Relaxed structures: GaSb/In0.9375Al0.0625As0.5625Sb0.4375 on GaSb(001)

Each layer is strained to the substrate's lattice, and an alloy is one quasirandom cell.

Bulk In0.9375Al0.0625As0.5625Sb0.4375, strained in its (001) plane (1 Al, 9 As, 15 In and 7 Sb atoms), relaxed in r2SCAN+rVV10:
32
Lattice="8.6394 0 0 0 8.6394 0 0 0 12.8009" pbc="T T T"
In 0.103 4.217 0.802
In 4.214 4.227 0.825
In 0.003 0.095 0.913
In 4.318 0.079 0.931
As 2.149 0.038 2.432
As 6.491 0.053 2.431
Sb 6.481 4.275 2.449
As 2.153 4.265 2.452
In 2.102 6.484 3.899
In 2.168 2.134 4.02
In 6.545 6.594 4.003
In 6.453 2.047 4.13
As 0.025 2.127 5.545
As 0.038 6.522 5.542
As 4.273 2.023 5.633
Sb 4.286 6.597 5.642
In 0.003 4.314 7.001
In 0.099 0.021 7.123
In 4.324 4.208 7.093
Al 4.204 0.12 7.201
As 2.237 0.086 8.682
Sb 6.406 0.067 8.693
Sb 2.136 4.275 8.774
Sb 6.511 4.25 8.779
In 2.182 6.62 10.244
In 6.469 6.501 10.365
In 2.165 2.052 10.462
In 6.484 2.128 10.581
As 0.042 2.108 12.038
Sb 0.045 6.523 12.022
Sb 4.282 6.51 12.046
As 4.285 2.115 12.059

A superlattice of the two layers (1 Al, 15 As, 24 Ga, 23 In and 33 Sb atoms), relaxed in r2SCAN:
96
Lattice="8.6394 0 0 0 8.6394 0 0 0 37.5302" pbc="T T T"
Ga 0.002 4.325 0.699
Ga 0.023 8.634 0.72
Ga 4.3 0.093 0.794
Ga 4.321 4.234 0.767
Sb 2.143 0.014 2.304
Sb 6.498 0.011 2.264
Sb 2.146 4.309 2.268
Sb 6.497 4.305 2.266
Ga 2.132 2.172 3.824
Ga 6.508 2.157 3.811
Ga 2.159 6.472 3.798
Ga 6.481 6.479 3.782
Sb 4.323 2.162 5.318
Sb 4.324 6.475 5.322
Sb 8.636 6.476 5.33
Sb 8.637 2.162 5.371
Ga 4.32 0 6.85
Ga 4.322 4.317 6.857
Ga 8.637 4.328 6.88
Ga 0 8.63 6.876
Sb 2.165 4.32 8.397
Sb 6.474 4.321 8.397
Sb 2.166 8.635 8.395
Sb 6.473 8.636 8.396
Ga 2.161 2.157 9.928
Ga 6.476 2.16 9.925
Ga 2.163 6.478 9.93
Ga 6.474 6.476 9.927
Sb 4.321 2.16 11.462
Sb 8.636 2.16 11.456
Sb 4.321 6.476 11.459
Sb 8.636 6.476 11.454
Ga 0 4.319 12.993
Ga 4.317 4.321 12.994
Ga 4.327 8.635 12.986
Ga 8.629 8.637 12.983
Sb 2.159 4.32 14.528
Sb 6.476 4.32 14.526
Sb 2.157 8.634 14.494
Sb 6.478 8.631 14.533
Ga 2.166 2.138 16.035
Ga 2.149 6.496 16.047
Ga 6.467 2.161 16.06
Ga 6.481 6.469 16.078
Sb 0.009 2.147 17.548
Sb 4.304 2.139 17.581
Sb 0.009 6.483 17.594
Sb 4.3 6.492 17.576
In 8.635 0.02 19.343
In 0.075 4.289 19.312
In 4.227 4.319 19.305
In 4.318 8.631 19.37
As 2.144 0.002 20.873
As 6.49 0.014 20.884
As 2.154 4.294 20.921
Sb 6.467 4.305 20.957
In 2.103 6.488 22.402
In 2.166 2.124 22.453
In 6.543 6.606 22.523
In 6.453 2.031 22.574
As 0.028 2.121 24
As 0.041 6.524 24.046
As 4.269 2.015 24.084
Sb 4.28 6.596 24.148
In 0.005 4.301 25.483
In 0.093 0.032 25.611
In 4.321 4.188 25.575
Al 4.197 0.131 25.679
As 2.237 0.101 27.164
Sb 6.396 0.071 27.178
Sb 6.509 4.244 27.268
Sb 2.138 4.276 27.265
In 2.192 6.635 28.726
In 6.465 6.503 28.853
In 2.173 2.054 28.959
In 6.482 2.123 29.078
As 0.047 2.089 30.525
Sb 0.052 6.54 30.503
As 4.286 2.108 30.568
Sb 4.28 6.518 30.551
In 0.119 4.216 32.054
In 4.202 4.226 32.126
In 0.008 0.095 32.23
In 4.321 0.08 32.262
As 2.13 4.261 33.746
Sb 6.507 4.277 33.693
As 2.147 0.051 33.774
As 6.502 0.071 33.769
In 2.074 6.472 35.21
In 6.584 6.564 35.277
In 6.488 2.105 35.435
In 2.149 2.159 35.364
As 0.018 2.15 36.941
As 4.303 2.154 36.931
As 0.026 6.492 36.892
Sb 4.31 6.49 36.881
